Relaxed point defects in SiGeGa2Se2 (R3m)

Each is one defect in a periodic cell, named by the atoms that it adds and removes. Nearby atoms may have rearranged, and its site needn't be the most stable one. Unless it was free, the lattice is the bulk crystal's, which may come from another functional.

One interstitial Se atom (Ga28Ge14Se29Si14, charge +1, atomic moments summing to 0.6 μB), relaxed in r2SCAN+rVV10:
85
Lattice="-7.6535 -6.6281 0 1.9134 -9.9422 0 -3.8267 -2.2094 22.2924" pbc="T T T"
Si -5.726 -9.943 1.043
Si -3.822 -13.253 1.059
Si -1.905 -9.934 1.064
Si -7.628 -6.623 1.053
Si -3.816 -6.617 1.064
Si 0.019 -6.607 1.058
Si -1.904 -3.298 1.056
Ge 0.013 -8.82 1.843
Ge -5.733 -12.134 1.897
Ge -1.92 -12.142 1.88
Ge -3.833 -8.825 1.873
Ge -5.732 -5.51 1.895
Ge -1.91 -5.502 1.874
Ge 0.01 -2.202 1.87
Ga 0.065 -8.792 4.242
Ga -1.958 -12.163 4.297
Ga -5.714 -12.131 4.316
Ga -7.573 -8.858 4.291
Ga -3.865 -8.851 4.29
Ga -5.711 -5.512 4.312
Ga -1.896 -5.429 4.291
Se 0.011 -11.058 5.304
Se -1.933 -7.695 5.301
Se -5.704 -14.335 5.421
Se -7.636 -11.031 5.464
Se -3.825 -11.025 5.471
Se -5.732 -7.718 5.461
Se -3.821 -4.4 5.464
Se -0.559 -9.129 7.428
Se -5.721 -12.155 8.888
Se -1.923 -12.184 8.913
Se -7.689 -8.859 8.905
Se -3.863 -8.82 8.913
Se -5.738 -5.541 8.884
Se -1.912 -5.549 8.9
Se -7.666 -15.489 9.675
Ga -7.655 -11.079 10.049
Ga -3.826 -11.03 10.048
Ga -3.842 -4.441 10.048
Ga -5.514 -14.241 10.149
Ga -5.797 -7.744 10.059
Ga -2.179 -7.599 10.215
Ga -1.941 -1.421 10.227
Ga -7.665 -11.057 12.493
Ga -3.841 -11.041 12.49
Ga -5.775 -7.748 12.5
Ga -3.858 -4.43 12.498
Ga -5.681 -14.33 12.562
Ga -9.593 -7.853 12.63
Ga -2.015 -7.682 12.615
Se -7.664 -15.476 13.52
Se -5.744 -12.129 13.635
Se -1.985 -12.19 13.671
Se -7.625 -8.881 13.676
Se -3.879 -8.862 13.661
Se -5.726 -5.562 13.65
Se -1.923 -5.469 13.661
Se -5.732 -14.367 16.671
Se -7.636 -11.052 16.678
Se -3.82 -11.053 16.675
Se -9.557 -7.735 16.668
Se -5.73 -7.742 16.684
Se -1.902 -7.741 16.669
Se -3.818 -4.42 16.685
Ga -7.65 -13.261 17.78
Ga -3.829 -13.257 17.787
Ga -9.557 -9.944 17.78
Ga -5.733 -9.949 17.795
Ga -1.911 -9.949 17.781
Ga -7.649 -6.632 17.783
Ga -3.822 -6.631 17.78
Ge -9.552 -16.569 20.194
Ge -7.634 -13.262 20.193
Ge -3.812 -13.253 20.201
Ge -9.547 -9.942 20.193
Ge -5.721 -9.942 20.209
Ge -7.64 -6.629 20.199
Ge -3.811 -6.627 20.192
Si -7.649 -15.463 21.019
Si -9.558 -12.149 21.002
Si -5.735 -12.148 21.022
Si -1.901 -12.146 21.013
Si -7.645 -8.832 21.02
Si -3.816 -8.826 21.018
Si -5.734 -5.516 21.012

One interstitial Se atom (Ga28Ge14Se29Si14, charge -1, atomic moments summing to 0.6 μB), relaxed in r2SCAN+rVV10:
85
Lattice="-7.6535 -6.6281 0 1.9134 -9.9422 0 -3.8267 -2.2094 22.2924" pbc="T T T"
Si -3.872 -13.288 1.215
Si -5.782 -9.979 1.212
Si -1.957 -9.971 1.211
Si -7.7 -6.654 1.216
Si -3.869 -6.657 1.212
Si -0.041 -6.659 1.216
Si -1.958 -3.342 1.204
Ge -1.967 -12.177 2.041
Ge -3.883 -8.863 2.046
Ge -1.966 -5.546 2.042
Ge -0.052 -2.237 2.038
Ge -5.793 -12.179 2.061
Ge -0.058 -8.862 2.059
Ge -5.792 -5.55 2.055
Ga -5.782 -12.173 4.487
Ga -1.964 -12.188 4.459
Ga -7.704 -8.88 4.46
Ga -3.881 -8.87 4.47
Ga -0.075 -8.881 4.485
Ga -5.773 -5.57 4.482
Ga -1.959 -5.554 4.462
Se -5.799 -14.4 5.572
Se -7.715 -11.079 5.595
Se -3.867 -11.072 5.593
Se -0.055 -11.1 5.577
Se -5.804 -7.779 5.593
Se -1.99 -7.75 5.588
Se -3.871 -4.445 5.585
Se -0.246 -8.98 8.495
Se -5.724 -12.043 8.674
Se -5.627 -5.572 8.666
Se -1.953 -12.192 8.921
Se -3.885 -8.846 8.933
Se -7.701 -8.806 8.953
Se -1.878 -5.542 8.956
Ga -5.844 -14.422 9.242
Ga -7.591 -11.069 10.012
Ga -0.079 -10.964 10.042
Ga -1.89 -7.809 10.018
Ga -5.788 -7.656 10.013
Ga -3.88 -4.441 10.045
Ga -3.863 -11.096 10.057
Se -6.466 -14.784 11.437
Ga -7.495 -11.033 12.443
Ga -5.776 -7.608 12.445
Ga -7.72 -17.527 12.513
Ga -4.679 -13.755 12.46
Ga -3.783 -10.976 12.516
Ga -1.782 -7.834 12.487
Ga -3.73 -4.47 12.482
Se -7.666 -8.77 13.488
Se -3.868 -8.735 13.517
Se -1.738 -5.539 13.486
Se -1.887 -12.219 13.575
Se -5.652 -11.934 13.811
Se -5.495 -5.569 13.804
Se -8.049 -15.693 14.011
Se -5.763 -14.378 16.789
Se -7.676 -11.059 16.798
Se -3.83 -11.057 16.799
Se -9.577 -7.772 16.804
Se -5.757 -7.755 16.794
Se -1.953 -7.729 16.798
Se -3.832 -4.427 16.818
Ga -7.688 -13.272 17.9
Ga -3.857 -13.269 17.905
Ga -9.586 -9.956 17.934
Ga -5.761 -9.961 17.902
Ga -1.924 -9.95 17.893
Ga -7.678 -6.648 17.901
Ga -3.86 -6.638 17.92
Ge -9.592 -16.592 20.32
Ge -7.679 -13.285 20.326
Ge -3.855 -13.279 20.33
Ge -5.767 -9.967 20.328
Ge -7.684 -6.653 20.326
Ge -3.86 -6.655 20.34
Ge -9.595 -9.971 20.35
Si -7.694 -15.488 21.169
Si -9.604 -12.18 21.169
Si -5.779 -12.171 21.165
Si -1.954 -12.166 21.169
Si -7.69 -8.857 21.168
Si -3.863 -8.862 21.168
Si -5.783 -5.542 21.163

Ga in place of one Se atom (Ga29Ge14Se27Si14, charge -3), loosely relaxed in r2SCAN+rVV10:
84
Lattice="-7.6535 -6.6281 0 1.9134 -9.9422 0 -3.8267 -2.2094 22.2924" pbc="T T T"
Si -5.752 -9.942 1.125
Si -1.912 -9.948 1.148
Si -7.657 -6.643 1.124
Si -3.833 -6.628 1.14
Si 0.002 -6.625 1.145
Si -1.909 -3.315 1.13
Si -3.83 -13.259 1.158
Ge -1.919 -12.154 1.992
Ge -5.753 -12.14 1.993
Ge -3.846 -8.838 1.977
Ge -0.004 -8.835 1.982
Ge -5.761 -5.529 1.985
Ge -1.928 -5.519 1.982
Ge -0.014 -2.209 1.997
Ga -5.747 -12.159 4.416
Ga -1.923 -12.165 4.414
Ga -0.01 -8.854 4.407
Ga -7.659 -8.843 4.418
Ga -3.842 -8.845 4.403
Ga -5.75 -5.538 4.409
Ga -1.911 -5.537 4.408
Se -1.933 -7.746 5.549
Se -3.839 -4.432 5.545
Se -5.758 -14.371 5.551
Se -3.841 -11.05 5.553
Se -0.017 -11.061 5.558
Se -7.663 -11.048 5.557
Se -5.755 -7.739 5.561
Se -7.632 -15.467 8.835
Se -5.749 -12.165 8.835
Se -7.656 -8.835 8.838
Se -3.808 -8.831 8.825
Se -1.918 -12.167 8.872
Se -5.728 -5.511 8.884
Se -1.913 -5.51 8.867
Ga -5.756 -14.356 10.002
Ga -7.646 -11.04 9.99
Ga -3.848 -11.037 9.982
Ga -0.01 -11.045 9.986
Ga -5.738 -7.751 9.98
Ga -1.904 -7.736 9.982
Ga -3.825 -4.422 10.047
Ga -5.734 -14.359 12.438
Ga -7.647 -11.065 12.424
Ga -3.801 -11.02 12.421
Ga -9.589 -7.725 12.425
Ga -5.752 -7.718 12.412
Ga -1.893 -7.702 12.417
Ga -3.829 -4.405 12.498
Se -7.65 -15.462 13.539
Se -5.714 -12.132 13.534
Se -7.644 -8.837 13.519
Se -3.817 -8.806 13.522
Se -1.905 -12.134 13.593
Se -5.728 -5.517 13.594
Se -1.91 -5.51 13.593
Ga -3.807 -4.421 16.18
Se -5.76 -14.322 16.776
Se -7.577 -11.065 16.777
Se -3.823 -10.964 16.779
Se -5.795 -7.775 16.787
Se -1.891 -7.76 16.791
Se -9.524 -7.685 16.777
Ga -3.58 -13.364 17.659
Ga -9.771 -10.073 17.652
Ga -3.861 -6.359 17.667
Ga -7.663 -13.253 17.848
Ga -1.889 -9.934 17.843
Ga -7.655 -6.582 17.847
Ga -5.736 -9.938 17.882
Ge -3.82 -13.261 20.166
Ge -9.556 -9.945 20.161
Ge -3.818 -6.634 20.166
Ge -9.557 -16.59 20.28
Ge -7.654 -13.251 20.283
Ge -5.724 -9.945 20.306
Ge -7.631 -6.62 20.285
Si -7.656 -15.463 21.11
Si -5.72 -12.167 21.1
Si -1.915 -12.184 21.074
Si -9.597 -12.133 21.073
Si -7.677 -8.845 21.089
Si -3.816 -8.808 21.097
Si -5.71 -5.506 21.08

Ga in place of one Se atom (Ga29Ge14Se27Si14, charge -2, atomic moments summing to 0.5 μB), relaxed in r2SCAN+rVV10:
84
Lattice="-7.6535 -6.6281 0 1.9134 -9.9422 0 -3.8267 -2.2094 22.2924" pbc="T T T"
Si -3.831 -13.263 1.136
Si -5.756 -9.942 1.088
Si -1.921 -9.949 1.138
Si -7.656 -6.65 1.096
Si -3.83 -6.625 1.129
Si 0.003 -6.636 1.134
Si -1.907 -3.313 1.098
Ge -1.919 -12.159 1.964
Ge -5.752 -12.139 1.96
Ge -3.855 -8.837 1.953
Ge -0.004 -8.846 1.959
Ge -5.765 -5.531 1.961
Ge -1.922 -5.515 1.957
Ge -0.013 -2.213 1.969
Ga -5.743 -12.153 4.384
Ga -1.921 -12.168 4.387
Ga -0.004 -8.858 4.382
Ga -7.66 -8.846 4.393
Ga -3.849 -8.845 4.378
Ga -5.754 -5.536 4.385
Ga -1.913 -5.53 4.382
Se -5.76 -14.363 5.523
Se -7.661 -11.053 5.533
Se -3.837 -11.051 5.526
Se -0.017 -11.062 5.534
Se -5.76 -7.737 5.537
Se -1.931 -7.744 5.511
Se -3.842 -4.434 5.523
Se -7.641 -15.453 8.885
Se -1.913 -12.154 8.881
Se -5.738 -12.147 8.881
Se -7.647 -8.828 8.886
Se -3.813 -8.824 8.88
Se -5.725 -5.502 8.892
Se -1.911 -5.502 8.879
Ga -5.743 -14.35 10.028
Ga -7.653 -11.039 10.022
Ga -3.83 -11.036 10.018
Ga -0.012 -11.04 10.014
Ga -5.738 -7.721 10.017
Ga -1.911 -7.712 10.018
Ga -3.823 -4.41 10.044
Ga -9.582 -7.719 12.449
Ga -5.74 -7.716 12.45
Ga -5.73 -14.349 12.461
Ga -7.651 -11.04 12.456
Ga -3.816 -11.027 12.455
Ga -1.902 -7.708 12.452
Ga -3.828 -4.402 12.487
Se -7.642 -15.453 13.565
Se -5.726 -12.133 13.567
Se -1.903 -12.136 13.605
Se -7.647 -8.819 13.558
Se -3.814 -8.813 13.563
Se -5.725 -5.511 13.607
Se -1.909 -5.504 13.603
Ga -3.813 -4.429 16.609
Se -5.788 -14.321 16.736
Se -7.561 -11.08 16.742
Se -3.825 -10.954 16.746
Se -5.813 -7.8 16.744
Se -9.496 -7.677 16.738
Se -1.884 -7.803 16.751
Ga -3.74 -13.274 17.67
Ga -9.615 -9.983 17.656
Ga -3.859 -6.563 17.664
Ga -7.684 -13.263 17.84
Ga -1.875 -9.968 17.839
Ga -7.638 -6.572 17.839
Ga -5.737 -9.948 17.875
Ge -9.542 -9.94 20.147
Ge -3.836 -13.25 20.157
Ge -3.825 -6.66 20.15
Ge -9.555 -16.594 20.266
Ge -7.656 -13.257 20.267
Ge -5.728 -9.949 20.293
Ge -7.632 -6.624 20.267
Si -1.913 -12.189 21.043
Si -9.602 -12.139 21.032
Si -5.712 -5.506 21.044
Si -7.655 -15.467 21.089
Si -5.732 -12.166 21.095
Si -7.67 -8.842 21.083
Si -3.818 -8.825 21.091

Ge in place of one Ga atom (Ga27Ge15Se28Si14, charge -1), relaxed in r2SCAN+rVV10:
84
Lattice="-7.6535 -6.6281 0 1.9134 -9.9422 0 -3.8267 -2.2094 22.2924" pbc="T T T"
Si -3.824 -13.272 1.169
Si -5.755 -9.942 1.155
Si -1.91 -9.95 1.155
Si -7.643 -6.685 1.182
Si -0.007 -6.653 1.153
Si -3.821 -6.637 1.153
Si -1.883 -3.302 1.17
Ge -5.761 -12.157 1.969
Ge -1.917 -12.153 1.994
Ge 0.006 -8.858 1.999
Ge -3.837 -8.845 1.99
Ge -5.746 -5.541 1.998
Ge -1.922 -5.514 1.982
Ge 0.011 -2.237 2.107
Ga -5.818 -12.192 4.39
Ga -1.999 -12.093 4.421
Ga -3.786 -8.839 4.419
Ga -0.035 -8.842 4.432
Ga -5.675 -5.536 4.43
Ga -1.931 -5.496 4.408
Ge -7.7 -8.717 4.752
Se -5.727 -14.422 5.5
Se -3.965 -11.059 5.503
Se -1.896 -7.686 5.513
Se -3.825 -4.344 5.519
Se -7.682 -11.22 5.615
Se -0.407 -10.865 5.738
Se -5.444 -7.625 5.672
Se -5.73 -12.153 8.798
Se -1.908 -12.153 8.807
Se -7.649 -8.832 8.786
Se -3.811 -8.84 8.801
Se 0.012 -8.823 8.802
Se -5.73 -5.51 8.803
Se -1.91 -5.517 8.8
Ga -5.739 -14.358 9.933
Ga -7.651 -11.044 9.914
Ga -3.83 -11.047 9.928
Ga -0.003 -11.037 9.916
Ga -5.738 -7.726 9.91
Ga -1.913 -7.724 9.923
Ga -3.825 -4.413 9.933
Ga -5.732 -7.727 12.346
Ga -5.736 -14.35 12.366
Ga -7.651 -11.038 12.351
Ga -3.823 -11.042 12.361
Ga -9.57 -7.729 12.351
Ga -1.91 -7.727 12.358
Ga -3.83 -4.417 12.365
Se -7.643 -15.464 13.483
Se -5.732 -12.138 13.491
Se -1.903 -12.148 13.49
Se -7.64 -8.828 13.475
Se -3.817 -8.83 13.487
Se -5.733 -5.525 13.493
Se -1.9 -5.517 13.485
Se -5.721 -14.368 16.719
Se -7.64 -11.056 16.72
Se -3.812 -11.057 16.724
Se -9.554 -7.741 16.725
Se -5.726 -7.743 16.727
Se -1.903 -7.741 16.731
Se -3.807 -4.423 16.728
Ga -5.734 -9.952 17.847
Ga -7.643 -13.265 17.851
Ga -3.817 -13.262 17.854
Ga -1.906 -9.951 17.858
Ga -9.555 -9.946 17.857
Ga -7.645 -6.633 17.854
Ga -3.823 -6.631 17.857
Ge -9.554 -16.59 20.283
Ge -7.64 -13.272 20.273
Ge -3.812 -13.266 20.276
Ge -9.561 -9.952 20.278
Ge -5.731 -9.954 20.266
Ge -7.642 -6.633 20.278
Ge -3.818 -6.637 20.28
Si -7.653 -15.474 21.118
Si -9.561 -12.159 21.111
Si -5.738 -12.157 21.107
Si -1.914 -12.163 21.135
Si -7.652 -8.843 21.105
Si -3.829 -8.848 21.107
Si -5.739 -5.524 21.123

Ge in place of one Se atom (Ga28Ge15Se27Si14, charge -2), relaxed in r2SCAN+rVV10:
84
Lattice="-7.6535 -6.6281 0 1.9134 -9.9422 0 -3.8267 -2.2094 22.2924" pbc="T T T"
Si -5.756 -9.941 1.136
Si -7.66 -6.64 1.138
Si -1.917 -3.313 1.14
Si -3.835 -13.258 1.165
Si -1.918 -9.946 1.156
Si -3.837 -6.628 1.151
Si -0.005 -6.625 1.152
Ge -1.926 -12.151 1.998
Ge -5.759 -12.14 1.996
Ge -3.85 -8.837 1.984
Ge -0.009 -8.834 1.986
Ge -5.763 -5.526 1.994
Ge -1.931 -5.516 1.988
Ge -0.019 -2.209 2.001
Ga -5.747 -12.156 4.419
Ga -1.927 -12.161 4.419
Ga -7.66 -8.841 4.422
Ga -3.84 -8.84 4.408
Ga -0.013 -8.846 4.41
Ga -5.749 -5.529 4.416
Ga -1.916 -5.532 4.411
Se -5.761 -14.367 5.551
Se -7.668 -11.05 5.554
Se -0.019 -11.052 5.553
Se -3.843 -11.044 5.553
Se -5.754 -7.733 5.558
Se -1.933 -7.739 5.551
Se -3.839 -4.428 5.551
Se -5.736 -12.154 8.814
Se -1.908 -12.16 8.838
Se -7.647 -8.834 8.814
Se -3.819 -8.828 8.81
Se 0.006 -8.827 8.809
Se -5.727 -5.512 8.834
Se -1.913 -5.513 8.827
Ga -3.835 -11.037 9.948
Ga 0 -11.035 9.948
Ga -5.747 -14.358 9.958
Ga -7.65 -11.042 9.952
Ga -5.742 -7.73 9.952
Ga -1.915 -7.726 9.952
Ga -3.827 -4.42 9.995
Ga -5.743 -14.352 12.391
Ga -7.646 -11.044 12.385
Ga -3.819 -11.028 12.382
Ga -9.578 -7.724 12.381
Ga -5.746 -7.731 12.386
Ga -1.906 -7.723 12.386
Ga -3.834 -4.407 12.441
Se -7.646 -15.463 13.507
Se -5.722 -12.136 13.508
Se -1.908 -12.124 13.526
Se -7.652 -8.831 13.504
Se -3.818 -8.824 13.508
Se -5.748 -5.528 13.526
Se -1.894 -5.52 13.518
Ge -3.828 -4.425 16.348
Se -5.76 -14.335 16.776
Se -7.613 -11.058 16.777
Se -3.837 -11 16.781
Se -5.778 -7.765 16.783
Se -1.907 -7.759 16.785
Se -9.545 -7.712 16.781
Ga -3.645 -13.348 17.73
Ga -9.748 -10.054 17.726
Ga -3.855 -6.419 17.732
Ga -7.67 -13.256 17.853
Ga -5.751 -9.942 17.881
Ga -1.909 -9.942 17.853
Ga -7.664 -6.602 17.852
Ge -3.829 -13.259 20.201
Ge -9.56 -9.944 20.197
Ge -3.826 -6.639 20.199
Ge -9.564 -16.587 20.285
Ge -7.659 -13.256 20.285
Ge -5.737 -9.947 20.304
Ge -7.645 -6.625 20.287
Si -7.663 -15.464 21.117
Si -5.734 -12.165 21.108
Si -1.92 -12.177 21.088
Si -9.597 -12.139 21.084
Si -7.679 -8.842 21.102
Si -3.828 -8.819 21.104
Si -5.727 -5.511 21.09

Ge in place of one Se atom (Ga28Ge15Se27Si14, charge -1, atomic moments summing to 0.5 μB), relaxed in r2SCAN+rVV10:
84
Lattice="-7.6535 -6.6281 0 1.9134 -9.9422 0 -3.8267 -2.2094 22.2924" pbc="T T T"
Si -3.838 -13.261 1.148
Si -5.757 -9.942 1.116
Si -1.924 -9.949 1.148
Si -7.663 -6.645 1.122
Si -3.838 -6.629 1.139
Si -0.007 -6.631 1.143
Si -1.917 -3.312 1.122
Ge -1.928 -12.156 1.978
Ge -5.76 -12.141 1.975
Ge -3.855 -8.837 1.97
Ge -0.012 -8.84 1.971
Ge -5.767 -5.528 1.974
Ge -1.932 -5.516 1.968
Ge -0.019 -2.212 1.981
Ga -5.753 -12.156 4.397
Ga -1.928 -12.163 4.402
Ga -7.662 -8.843 4.405
Ga -3.849 -8.844 4.394
Ga -0.013 -8.848 4.393
Ga -5.754 -5.532 4.397
Ga -1.922 -5.532 4.391
Se -5.763 -14.366 5.528
Se -7.673 -11.054 5.533
Se -0.02 -11.053 5.532
Se -3.848 -11.049 5.532
Se -5.759 -7.734 5.539
Se -1.936 -7.74 5.522
Se -3.843 -4.431 5.529
Se -5.733 -12.145 8.849
Se -1.906 -12.149 8.839
Se -3.821 -8.823 8.848
Se 0.005 -8.826 8.842
Se -5.726 -5.509 8.837
Se -1.908 -5.512 8.832
Se -7.65 -8.83 8.852
Ga -5.738 -14.358 9.976
Ga -7.659 -11.043 9.978
Ga -3.823 -11.037 9.975
Ga -0.009 -11.035 9.976
Ga -5.745 -7.714 9.976
Ga -1.915 -7.715 9.975
Ga -3.824 -4.411 9.98
Ga -5.737 -14.345 12.411
Ga -7.651 -11.033 12.412
Ga -3.824 -11.036 12.41
Ga -9.573 -7.724 12.41
Ga -5.738 -7.725 12.411
Ga -1.911 -7.722 12.409
Ga -3.833 -4.406 12.418
Se -7.642 -15.456 13.525
Se -5.729 -12.136 13.533
Se -1.907 -12.14 13.545
Se -7.646 -8.824 13.53
Se -3.816 -8.829 13.532
Se -5.734 -5.517 13.541
Se -1.906 -5.51 13.534
Se -5.783 -14.341 16.732
Se -7.592 -11.071 16.733
Se -3.833 -10.984 16.74
Se -5.792 -7.783 16.74
Se -1.892 -7.783 16.74
Se -9.525 -7.687 16.733
Ge -3.823 -4.418 16.731
Ga -3.798 -13.259 17.746
Ga -9.586 -9.955 17.73
Ga -3.851 -6.598 17.736
Ga -7.678 -13.261 17.845
Ga -1.898 -9.955 17.844
Ga -7.649 -6.594 17.845
Ga -5.747 -9.95 17.866
Ge -3.838 -13.253 20.211
Ge -9.554 -9.943 20.197
Ge -3.827 -6.649 20.201
Ge -9.562 -16.588 20.27
Ge -7.658 -13.261 20.271
Ge -5.737 -9.948 20.285
Ge -7.645 -6.624 20.272
Si -7.663 -15.467 21.101
Si -5.746 -12.159 21.103
Si -1.919 -12.176 21.07
Si -9.593 -12.143 21.061
Si -7.67 -8.837 21.092
Si -3.828 -8.832 21.096
Si -5.728 -5.512 21.069

Si in place of one Ga atom (Ga27Ge14Se28Si15, charge -1), relaxed in r2SCAN+rVV10:
84
Lattice="-7.6535 -6.6281 0 1.9134 -9.9422 0 -3.8267 -2.2094 22.2924" pbc="T T T"
Si -3.83 -13.261 1.17
Si -5.742 -9.946 1.173
Si -1.915 -9.946 1.172
Si -7.658 -6.633 1.172
Si -3.828 -6.63 1.173
Si -0.003 -6.63 1.176
Si -1.914 -3.317 1.168
Ge -5.751 -12.15 2.015
Ge -1.926 -12.152 2.007
Ge -3.839 -8.835 2.013
Ge -0.012 -8.836 2.015
Ge -5.753 -5.524 2.009
Ge -1.926 -5.519 2.016
Ge -0.013 -2.208 2.014
Ga -5.748 -12.159 4.444
Ga -1.93 -12.166 4.433
Ga -7.663 -8.845 4.441
Ga -3.83 -8.839 4.442
Ga -0.013 -8.847 4.443
Ga -5.744 -5.528 4.435
Ga -1.918 -5.529 4.446
Se -5.754 -14.372 5.554
Se -0.025 -11.06 5.553
Se -7.666 -11.049 5.56
Se -3.84 -11.05 5.557
Se -5.755 -7.732 5.554
Se -1.928 -7.735 5.561
Se -3.841 -4.425 5.558
Se -0.091 -8.892 8.736
Se -3.834 -8.778 8.748
Se -5.75 -12.148 8.763
Se -7.629 -8.796 8.813
Se -1.913 -5.486 8.843
Se -1.916 -12.255 8.907
Se -5.711 -5.469 8.89
Ga -5.845 -14.379 9.868
Ga -7.699 -11.07 9.865
Ga -3.86 -11.002 9.887
Ga -1.923 -7.648 9.867
Ga 0.006 -11.049 9.957
Ga -5.716 -7.727 9.958
Si -4.943 -3.791 10.443
Ga -5.652 -14.363 12.296
Ga -3.77 -11.099 12.31
Ga -7.589 -11.047 12.298
Ga -1.872 -7.791 12.308
Ga -5.688 -7.753 12.393
Ga -9.526 -7.722 12.388
Ga -3.744 -4.48 12.356
Se -5.683 -12.169 13.443
Se -1.826 -5.56 13.444
Se -7.607 -15.465 13.49
Se -1.85 -12.151 13.498
Se -7.608 -8.861 13.489
Se -3.768 -8.858 13.496
Se -5.724 -5.561 13.521
Se -5.732 -14.356 16.742
Se -7.639 -11.041 16.736
Se -3.815 -11.046 16.733
Se -9.549 -7.731 16.739
Se -5.724 -7.735 16.739
Se -1.901 -7.732 16.74
Se -3.81 -4.414 16.738
Ga -3.823 -13.25 17.852
Ga -7.653 -13.247 17.856
Ga -9.559 -9.936 17.857
Ga -5.732 -9.942 17.857
Ga -1.907 -9.942 17.852
Ga -7.642 -6.624 17.855
Ga -3.82 -6.622 17.853
Ge -9.558 -16.574 20.28
Ge -7.641 -13.259 20.283
Ge -3.816 -13.259 20.28
Ge -9.559 -9.946 20.285
Ge -5.729 -9.943 20.285
Ge -7.645 -6.631 20.282
Ge -3.816 -6.631 20.281
Si -7.656 -15.463 21.122
Si -9.566 -12.151 21.124
Si -5.739 -12.148 21.124
Si -1.915 -12.149 21.123
Si -7.654 -8.835 21.124
Si -3.825 -8.834 21.126
Si -5.74 -5.522 21.12

Si in place of one Se atom (Ga28Ge14Se27Si15, charge -2), relaxed in r2SCAN+rVV10:
84
Lattice="-7.6535 -6.6281 0 1.9134 -9.9422 0 -3.8267 -2.2094 22.2924" pbc="T T T"
Si -5.756 -9.938 1.13
Si -1.917 -9.945 1.15
Si -7.66 -6.637 1.135
Si -3.838 -6.627 1.145
Si -0.005 -6.621 1.148
Si -1.917 -3.311 1.134
Si -3.835 -13.255 1.158
Ge -5.758 -12.137 1.991
Ge -1.925 -12.15 1.992
Ge -3.85 -8.837 1.978
Ge -0.01 -8.831 1.98
Ge -5.763 -5.523 1.988
Ge -1.933 -5.514 1.982
Ge -0.018 -2.207 1.996
Ga -5.748 -12.154 4.414
Ga -1.926 -12.158 4.414
Ga -7.66 -8.839 4.417
Ga -3.839 -8.839 4.402
Ga -0.013 -8.845 4.404
Ga -5.751 -5.529 4.411
Ga -1.916 -5.529 4.406
Se -5.761 -14.365 5.546
Se -0.018 -11.051 5.549
Se -3.844 -11.043 5.549
Se -1.932 -7.736 5.543
Se -3.84 -4.426 5.544
Se -7.668 -11.048 5.551
Se -5.753 -7.734 5.552
Se -5.738 -12.153 8.82
Se -1.91 -12.158 8.841
Se -7.647 -8.834 8.819
Se -3.816 -8.83 8.815
Se 0.007 -8.829 8.816
Se -5.726 -5.513 8.843
Se -1.912 -5.512 8.832
Ga -5.747 -14.358 9.964
Ga -7.652 -11.041 9.96
Ga -3.836 -11.038 9.955
Ga -0.001 -11.039 9.954
Ga -5.74 -7.733 9.959
Ga -1.914 -7.725 9.958
Ga -3.826 -4.418 10.001
Ga -5.737 -14.355 12.398
Ga -7.648 -11.046 12.392
Ga -3.817 -11.029 12.388
Ga -9.577 -7.722 12.387
Ga -5.747 -7.725 12.391
Ga -1.905 -7.718 12.391
Ga -3.833 -4.408 12.448
Se -7.645 -15.46 13.511
Se -5.722 -12.137 13.511
Se -1.906 -12.124 13.53
Se -7.651 -8.831 13.507
Se -3.819 -8.822 13.509
Se -5.744 -5.526 13.541
Se -1.897 -5.518 13.53
Si -3.825 -4.422 16.42
Se -5.755 -14.334 16.773
Se -7.619 -11.053 16.774
Se -3.833 -11 16.781
Se -5.773 -7.754 16.784
Se -9.551 -7.712 16.776
Se -1.907 -7.748 16.78
Ga -3.635 -13.352 17.725
Ga -9.758 -10.054 17.723
Ga -3.851 -6.405 17.729
Ga -7.665 -13.251 17.851
Ga -5.751 -9.937 17.876
Ga -1.908 -9.933 17.851
Ga -7.668 -6.601 17.85
Ge -3.829 -13.257 20.194
Ge -9.562 -9.938 20.192
Ge -3.825 -6.635 20.194
Ge -9.565 -16.583 20.283
Ge -7.658 -13.252 20.282
Ge -5.736 -9.942 20.299
Ge -7.643 -6.623 20.283
Si -7.662 -15.461 21.11
Si -5.733 -12.16 21.102
Si -1.923 -12.173 21.085
Si -9.596 -12.134 21.077
Si -7.679 -8.84 21.098
Si -3.829 -8.814 21.101
Si -5.726 -5.509 21.084
